Relaxed point defects in PbZrO3 (Pbam)

Each is one defect in a periodic cell, named by the atoms that it adds and removes. Nearby atoms may have rearranged, and its site needn't be the most stable one. Unless it was free, the lattice is the bulk crystal's, which may come from another functional.

Ag in place of one Pb atom (AgO48Pb15Zr16, charge -1), loosely relaxed in r2SCAN:
80
Lattice="-5.9167 0 8.221 5.9167 0 8.221 0 11.8255 0" pbc="T T T"
O 0.079 2.918 1.687
O -0.203 9.025 1.838
Zr 1.42 4.428 2.063
Zr -1.415 7.396 2.056
O 0.025 5.936 2.223
O 0.028 0.045 2.43
Ag 1.15 1.593 4.107
O -1.562 1.845 4.107
O 1.64 3.942 4.104
Pb -1.829 4.46 4.092
Pb 1.789 7.415 4.115
O -1.644 7.754 4.108
O 1.318 9.966 4.108
Pb -1.122 10.428 4.117
O 0.045 0.06 5.778
O -2.923 5.876 5.792
O 2.981 5.872 5.757
O 0.047 5.956 5.988
O 3.064 11.728 6.043
Zr -1.501 1.477 6.133
Zr 1.423 4.426 6.146
Zr 1.528 10.403 6.139
O -2.901 11.781 6.075
Zr 4.367 1.465 6.154
Zr -1.413 7.392 6.16
Zr -4.37 10.374 6.169
O -3.188 8.693 6.367
O 2.718 8.703 6.367
O -0.219 9.041 6.37
O 0.068 2.93 6.524
O 3.089 3.04 6.465
O -2.83 3.05 6.472
O -1.174 1.102 8.234
O 4.739 1.097 8.201
Pb -4.719 1.556 8.189
Pb 1.202 1.555 8.238
Pb 4.169 4.346 8.234
Pb -1.749 4.351 8.191
O -4.166 4.81 8.227
O 1.749 4.808 8.206
O -1.785 7.093 8.217
O 4.132 7.091 8.216
Pb -4.177 7.459 8.24
Pb 1.74 7.462 8.205
Pb -1.233 10.339 8.224
Pb 4.686 10.338 8.218
O -4.748 10.651 8.222
O 1.168 10.658 8.208
O 0.163 2.844 10.026
O -2.809 3.058 9.978
O 3.106 3.071 9.976
O -3.184 8.716 10.063
O 2.75 8.714 10.052
O -0.204 9.023 10.064
Zr -1.553 1.459 10.281
Zr 4.417 1.472 10.3
Zr 1.416 4.465 10.259
Zr -1.437 7.397 10.276
Zr -4.391 10.4 10.296
Zr 1.543 10.37 10.267
O -0.004 5.931 10.429
O -2.875 11.747 10.39
O 2.987 11.807 10.36
O 0.041 0.03 10.644
O 2.978 5.891 10.641
O -2.95 5.883 10.676
Pb 1.182 1.471 12.311
O -1.331 1.832 12.328
O 1.636 4.076 12.327
Pb -1.813 4.477 12.312
Pb 1.825 7.432 12.345
O -1.64 7.763 12.328
O 1.359 10.006 12.328
Pb -1.14 10.368 12.344
O 0.055 0.04 14.009
O 0.023 5.956 14.226
Zr 1.419 4.461 14.392
Zr -1.436 7.39 14.38
O 0.146 2.86 14.643
O -0.224 9.04 14.575

Ag in place of one Pb atom (AgO48Pb15Zr16, charge +1), loosely relaxed in r2SCAN:
80
Lattice="-5.9167 0 8.221 5.9167 0 8.221 0 11.8255 0" pbc="T T T"
O -0.05 8.845 1.695
Zr -1.391 7.377 2.035
O 0.266 2.717 2.092
O -0.052 5.805 2.19
O -0.242 11.564 2.189
O -1.342 1.494 4.106
Ag 0.384 2.534 4.102
O 1.722 4.002 4.105
Pb -1.879 4.633 4.1
Pb 1.807 7.461 4.117
O -1.592 7.688 4.107
O 1.24 10.05 4.106
Pb -1.149 10.443 4.108
O 2.911 5.934 5.735
O -2.989 5.921 5.771
O -0.038 5.818 6.017
O -0.234 11.573 6.022
O 2.93 0.04 6.067
Zr 4.343 1.499 6.135
O 0.26 2.725 6.113
Zr 1.539 10.414 6.145
O -3.118 0.127 6.168
Zr -1.555 1.408 6.24
Zr 1.525 4.503 6.219
Zr -1.389 7.374 6.179
Zr -4.418 10.342 6.151
O -2.741 3.092 6.389
O 3.212 3.169 6.447
O -3.062 8.795 6.4
O 2.791 8.76 6.375
O -0.056 8.85 6.522
Pb -4.616 1.417 8.087
Pb -1.177 10.309 8.105
O -1.137 1.28 8.238
O 4.778 1.274 8.197
Pb -1.698 4.386 8.152
O -4.15 4.747 8.204
O 1.765 4.751 8.23
O -1.783 6.999 8.229
O 4.134 7.002 8.205
Pb -4.188 7.545 8.231
Pb 1.727 7.549 8.206
O -4.71 10.713 8.206
O 1.209 10.717 8.227
Pb 1.304 1.416 8.343
Pb 4.22 4.387 8.28
Pb 4.737 10.306 8.332
O 3.184 3.099 10.049
O -2.694 3.179 9.994
O 2.864 8.805 10.032
O -0.083 8.907 9.979
O 0.269 2.739 10.125
O -3.115 8.769 10.05
Zr 4.361 1.407 10.193
Zr -4.395 4.505 10.214
O 2.787 0.138 10.269
Zr -1.575 1.497 10.297
Zr 1.407 4.437 10.277
Zr -1.418 7.405 10.269
Zr 1.498 10.341 10.283
Zr -4.378 10.412 10.288
O -2.997 0.049 10.363
O -0.096 5.816 10.457
O -0.081 11.768 10.639
O -3.014 5.941 10.699
O 2.92 5.927 10.665
Pb 1.152 1.526 12.317
O -1.315 1.85 12.326
O 1.614 4.085 12.327
Pb -1.645 4.502 12.316
Pb 1.821 7.434 12.34
O -1.622 7.749 12.327
O 1.332 10.009 12.327
Pb -1.199 10.446 12.336
O -0.075 11.77 14.019
O -0.084 5.826 14.197
Zr 1.408 4.432 14.377
Zr -1.415 7.401 14.387
O 0.257 2.748 14.538
O -0.091 8.913 14.667

Ag in place of one Pb atom (AgO48Pb15Zr16, charge +3), loosely relaxed in r2SCAN:
80
Lattice="-5.9167 0 8.221 5.9167 0 8.221 0 11.8255 0" pbc="T T T"
O 0.186 2.711 1.533
O -0.06 8.977 1.546
Zr -1.383 7.339 2.048
O -0.002 5.876 2.194
O -0.065 11.776 2.416
O -1.415 1.842 4.083
O 1.675 4.198 4.083
Pb 1.76 7.18 4.051
O -1.606 7.817 4.063
O 1.374 9.972 4.121
Pb 1.282 1.439 4.284
Pb -1.729 4.378 4.348
Pb -1.171 10.332 4.275
O -0.023 0.011 5.766
O -2.96 5.972 5.826
O 2.772 0.206 5.865
O 2.822 6.164 5.941
O -0.059 5.835 5.97
O -2.914 11.797 5.961
Zr -4.368 10.402 6.109
Zr -1.546 1.47 6.183
Zr 1.476 4.424 6.158
Zr -1.394 7.38 6.16
Zr 1.571 10.4 6.207
O 0.233 2.795 6.26
O -2.678 3.199 6.284
O -0.132 9.045 6.339
O -3.102 8.791 6.408
O 3.183 3.099 6.464
O 3.178 9.196 6.7
O 4.471 0.472 8.221
O -1.192 1.237 8.21
Pb 1.272 1.528 8.218
Pb 4.281 4.337 8.186
Pb -1.658 4.478 8.225
O -4.062 4.786 8.215
O 1.731 4.784 8.218
O 4.192 7.017 8.223
O -1.663 7.068 8.208
Pb -4.135 7.404 8.179
Pb 4.656 10.076 8.219
Pb -1.211 10.243 8.232
O 1.156 10.828 8.215
O -4.764 10.925 8.212
Pb 1.832 7.249 8.264
Ag -5.026 1.031 8.781
O 3.187 9.226 9.713
O 3.206 3.134 9.965
O -3.015 8.83 9.987
O -0.03 8.921 9.997
O -2.679 3.206 10.144
Zr -1.558 1.454 10.238
O 0.25 2.769 10.17
Zr -4.47 4.389 10.213
O -3.095 0.107 10.334
Zr 1.464 4.436 10.293
Zr -1.381 7.374 10.294
Zr -4.352 10.292 10.341
Zr 1.526 10.368 10.26
Zr 4.292 1.433 10.354
O -0.106 5.773 10.41
O 2.773 6.222 10.476
O 2.699 0.227 10.555
O -3.011 5.979 10.579
O -0.109 11.766 10.644
Pb -1.726 4.312 12.137
Pb 1.18 1.469 12.198
O -1.411 1.824 12.343
O 1.66 4.177 12.349
O 1.35 9.946 12.311
Pb -1.212 10.377 12.295
O -1.577 7.741 12.365
Pb 1.748 7.264 12.464
O -0.09 11.717 13.925
O 0.051 5.917 14.288
Zr -1.469 1.418 14.378
Zr -1.373 7.336 14.39
Zr 1.407 4.321 14.45
O 0.128 2.767 14.768
O -0.076 8.989 14.919

Ag in place of one Pb atom (AgO48Pb15Zr16, charge -3), loosely relaxed in r2SCAN:
80
Lattice="-5.9167 0 8.221 5.9167 0 8.221 0 11.8255 0" pbc="T T T"
O 0.058 2.931 1.688
Zr -1.415 7.409 2.045
O -0.156 8.973 2.001
Zr -1.467 1.48 2.096
Zr 1.401 4.426 2.069
O 0.007 5.937 2.185
O -0.007 11.806 2.275
Ag 1.888 1.248 4.111
O -1.541 1.78 4.109
O 1.618 4.21 4.108
Pb -1.84 4.466 4.105
Pb 1.747 7.469 4.112
O -1.691 7.755 4.107
O 1.393 9.985 4.106
Pb -1.086 10.312 4.112
O -2.929 5.876 5.75
O 3.004 5.881 5.831
O -0.007 11.805 5.939
Zr 4.272 1.447 6.019
O 0.014 5.945 6.031
Zr -1.469 1.48 6.123
Zr 1.4 4.426 6.148
Zr -1.415 7.409 6.169
O -0.159 8.978 6.213
Zr -4.391 10.385 6.177
Zr 1.541 10.426 6.154
O -2.885 11.766 6.162
O -3.201 8.695 6.35
O 2.682 8.655 6.353
O 3.254 11.493 6.381
O 0.055 2.935 6.53
O -2.863 3.033 6.466
O 3.099 3.078 6.466
Pb -4.796 1.562 8.082
O 4.697 1.154 8.166
Pb -1.743 4.288 8.218
Pb 4.176 4.289 8.218
O -4.184 4.842 8.214
O 1.737 4.844 8.22
O -1.783 7.142 8.212
O 4.133 7.143 8.223
Pb 1.719 7.481 8.181
O -4.746 10.529 8.214
Pb -1.33 10.516 8.216
O 1.175 10.531 8.219
Pb 4.584 10.522 8.226
O -1.217 1.151 8.271
Pb -4.196 7.482 8.255
Pb 1.116 1.562 8.357
O 0.07 2.947 9.953
O 3.058 3.038 9.974
O -2.823 3.073 9.966
O -3.229 8.657 10.079
O 2.717 8.696 10.087
O -2.67 11.497 10.055
O -0.266 9.092 10.197
Zr 1.402 4.471 10.257
Zr -1.45 7.409 10.253
Zr -4.379 10.422 10.278
Zr 1.527 10.386 10.259
O 3.031 11.767 10.273
Zr -1.647 1.448 10.417
O 0.032 5.994 10.449
O 0.112 0.139 10.573
O -2.912 5.88 10.6
O 2.985 5.879 10.688
Pb 1.263 1.454 12.329
O -0.968 1.984 12.328
O 1.62 4.065 12.328
Pb -1.83 4.552 12.328
Pb 1.81 7.432 12.326
O -1.707 7.763 12.328
O 1.363 10.091 12.327
Pb -1.133 10.214 12.33
O 0.112 0.138 14.081
O 0.029 5.991 14.207
Zr 1.402 4.47 14.397
Zr -1.45 7.41 14.404
O -0.268 9.092 14.457
O 0.07 2.945 14.704

Ag in place of one Pb atom (AgO48Pb15Zr16, charge -2, atomic moments summing to 0.6 μB), loosely relaxed in r2SCAN:
80
Lattice="-5.9167 0 8.221 5.9167 0 8.221 0 11.8255 0" pbc="T T T"
O -0.174 8.97 1.787
O 0.132 2.859 1.953
Zr 1.404 4.413 2.025
Zr -1.432 7.366 2.06
O 0.023 5.934 2.168
O -0.032 11.787 2.451
Pb 1.804 7.348 4.049
O -1.348 1.81 4.149
O 1.608 4.119 4.111
O -1.641 7.738 4.104
O 1.335 9.964 4.115
Pb -1.212 10.434 4.138
Pb 1.092 1.521 4.164
Pb -1.818 4.346 4.179
O -2.991 5.944 5.781
O 2.904 5.955 5.84
O -0.026 11.812 5.804
O -2.876 11.72 5.901
O 2.956 0.006 5.964
O -0.072 5.854 6.061
Zr 1.55 10.375 6.141
Zr -1.611 1.461 6.213
Zr 4.434 1.471 6.197
O -2.684 3.218 6.248
Zr 1.425 4.45 6.154
Zr -1.444 7.377 6.154
Zr -4.396 10.391 6.16
O 0.202 2.788 6.363
O 3.13 3.088 6.364
O -3.161 8.725 6.372
O -0.172 8.976 6.427
O 2.808 8.78 6.467
O -1.078 1.132 8.218
O 4.55 1.193 8.221
Pb 1.258 1.542 8.215
Ag -4.401 1.58 8.227
Pb 4.15 4.324 8.217
Pb -1.734 4.46 8.213
O 1.771 4.709 8.219
O -4.104 4.795 8.219
O -1.796 7.038 8.219
O 4.148 7.017 8.219
Pb -4.212 7.499 8.214
Pb 1.779 7.471 8.22
Pb -1.171 10.275 8.219
Pb 4.725 10.274 8.22
O -4.691 10.584 8.217
O 1.187 10.708 8.218
O 2.809 8.783 9.97
O -0.168 8.972 10.006
O 0.206 2.782 10.077
O 3.136 3.092 10.078
O -3.156 8.729 10.063
Zr -1.613 1.46 10.221
Zr 4.433 1.469 10.24
O -2.677 3.224 10.186
Zr 1.423 4.452 10.282
Zr -1.446 7.38 10.284
Zr -4.395 10.387 10.274
Zr 1.548 10.374 10.296
O -0.081 5.846 10.374
O 2.951 0.012 10.474
O -2.879 11.721 10.538
O 2.899 5.959 10.597
O -0.028 11.812 10.637
O -2.996 5.947 10.658
Pb 1.093 1.525 12.266
O -1.352 1.809 12.288
O 1.609 4.122 12.324
Pb -1.813 4.352 12.257
O -1.641 7.741 12.333
O 1.335 9.963 12.321
Pb -1.216 10.434 12.298
Pb 1.797 7.347 12.394
O -0.031 11.787 13.984
O 0.03 5.942 14.272
Zr 1.403 4.412 14.411
Zr -1.432 7.365 14.377
O 0.126 2.865 14.486
O -0.174 8.971 14.653

Ag in place of one Pb atom (AgO48Pb15Zr16, atomic moments summing to 0.9 μB), loosely relaxed in r2SCAN:
80
Lattice="-5.9167 0 8.221 5.9167 0 8.221 0 11.8255 0" pbc="T T T"
O -0.16 8.992 1.754
O 0.141 2.855 2.016
Zr 1.422 4.389 2.031
Zr -1.399 7.354 2.055
O 0.061 5.946 2.183
O -0.061 11.784 2.476
Pb 1.799 7.321 4.031
O -1.43 1.785 4.142
O 1.673 4.114 4.119
O -1.608 7.764 4.105
O 1.282 9.991 4.115
Pb -1.168 10.388 4.069
Pb 1.106 1.539 4.152
Pb -1.789 4.336 4.153
O -3.035 5.999 5.804
O 2.885 6.004 5.837
O -0.161 11.737 5.849
O 2.806 0.124 5.999
O -0.073 5.835 6.046
Zr 4.348 1.442 6.124
O -3.223 0.216 6.224
Zr -1.58 1.47 6.199
Zr -4.464 4.426 6.202
Zr 1.433 4.453 6.164
Zr -1.427 7.369 6.152
Zr 1.515 10.353 6.153
O 0.243 2.756 6.316
O -2.651 3.231 6.341
O 3.215 3.151 6.363
O 2.878 8.849 6.478
O -3.05 8.856 6.458
O -0.106 8.924 6.473
Ag -4.86 1.114 7.687
O -1.178 1.234 8.239
O 4.746 1.208 8.191
Pb 1.234 1.499 8.232
Pb 4.196 4.348 8.222
Pb -1.709 4.425 8.238
O 1.791 4.713 8.223
O -4.096 4.781 8.229
O -1.765 7.038 8.226
O 4.156 7.012 8.223
Pb 1.783 7.453 8.189
Pb 4.651 10.226 8.221
Pb -1.207 10.257 8.185
O 1.177 10.736 8.211
O -4.74 10.823 8.236
Pb -4.17 7.434 8.252
O -3.135 8.781 10.046
O 2.829 8.79 9.967
O -0.167 9.005 10.02
O 0.229 2.787 10.113
O 3.165 3.103 10.066
O -2.713 3.166 10.112
Zr -1.562 1.485 10.267
Zr 4.445 1.475 10.251
Zr 1.451 4.434 10.282
Zr -1.408 7.376 10.283
Zr -4.398 10.409 10.281
Zr 1.552 10.373 10.261
O 2.925 0.052 10.374
O 0.002 5.897 10.42
O -2.94 11.823 10.515
O -2.967 5.958 10.648
O 2.938 5.95 10.644
O -0.034 11.816 10.646
Pb 1.163 1.496 12.246
Pb -1.237 10.414 12.195
O -1.319 1.871 12.329
O 1.646 4.08 12.349
Pb -1.804 4.419 12.295
Pb 1.82 7.296 12.301
O -1.592 7.74 12.343
O 1.39 10.008 12.321
O -0.171 11.688 13.957
O -0.05 5.82 14.262
Zr 1.472 10.302 14.344
Zr -1.411 7.347 14.376
O 0.31 2.699 14.616
O -0.07 8.902 14.761

Ag in place of one Pb atom (AgO48Pb15Zr16, charge +2, atomic moments summing to 0.9 μB), loosely relaxed in r2SCAN:
80
Lattice="-5.9167 0 8.221 5.9167 0 8.221 0 11.8255 0" pbc="T T T"
O 0.157 2.76 1.579
O -0.069 8.972 1.557
Zr 1.426 4.376 1.993
Zr -1.386 7.342 2.05
O 0.007 5.891 2.185
O -0.067 11.771 2.443
Pb 1.756 7.193 4.038
O -1.425 1.843 4.084
O 1.678 4.201 4.085
O -1.601 7.773 4.066
O 1.372 9.966 4.122
Pb -1.186 10.354 4.242
Pb 1.276 1.423 4.262
Pb -1.737 4.363 4.347
O -0.026 0.01 5.768
O 2.774 0.197 5.846
O -2.963 5.965 5.84
O 2.818 6.161 5.945
O -0.06 5.829 5.982
O -2.934 11.817 5.968
Zr -4.367 10.398 6.124
Zr -1.545 1.467 6.185
Zr 1.474 4.419 6.16
Zr -1.389 7.379 6.153
Zr 1.567 10.394 6.194
O 0.226 2.798 6.264
O -2.687 3.193 6.284
O -3.091 8.792 6.401
O -0.11 9.02 6.367
O 3.17 3.084 6.477
O 3.178 9.199 6.706
O 4.456 0.468 8.217
O -1.2 1.239 8.215
Pb 1.277 1.53 8.218
Pb 4.285 4.325 8.197
Pb -1.669 4.481 8.222
O -4.069 4.774 8.217
O 1.716 4.783 8.219
O 4.189 7.022 8.221
O -1.667 7.071 8.211
Pb -4.138 7.422 8.192
Pb 4.68 10.084 8.219
Pb -1.199 10.231 8.231
O 1.158 10.833 8.215
O -4.76 10.879 8.205
Pb 1.83 7.249 8.253
Ag -4.978 1.099 8.677
O 3.184 9.221 9.716
O 3.195 3.119 9.957
O -3.03 8.83 9.996
O -0.038 8.933 9.997
Zr -1.555 1.456 10.247
O 0.25 2.77 10.174
O -2.678 3.207 10.151
Zr 4.335 1.423 10.34
Zr 1.466 4.433 10.29
Zr -1.389 7.378 10.294
Zr -4.363 10.328 10.33
Zr 1.537 10.372 10.262
O -3.057 0.087 10.381
O -0.106 5.778 10.41
O 2.772 6.213 10.468
O 2.716 0.224 10.564
O -3.004 5.983 10.58
O -0.09 11.781 10.649
Pb -1.734 4.316 12.131
Pb 1.199 1.458 12.2
O -1.411 1.832 12.348
O 1.354 9.951 12.309
Pb -1.21 10.378 12.285
O 1.667 4.184 12.35
O -1.577 7.741 12.366
Pb 1.757 7.258 12.468
O -0.09 11.719 13.925
O 0.051 5.919 14.283
Zr -1.475 1.414 14.38
Zr -1.376 7.335 14.39
Zr 1.402 4.323 14.451
O 0.12 2.776 14.773
O -0.083 8.979 14.893
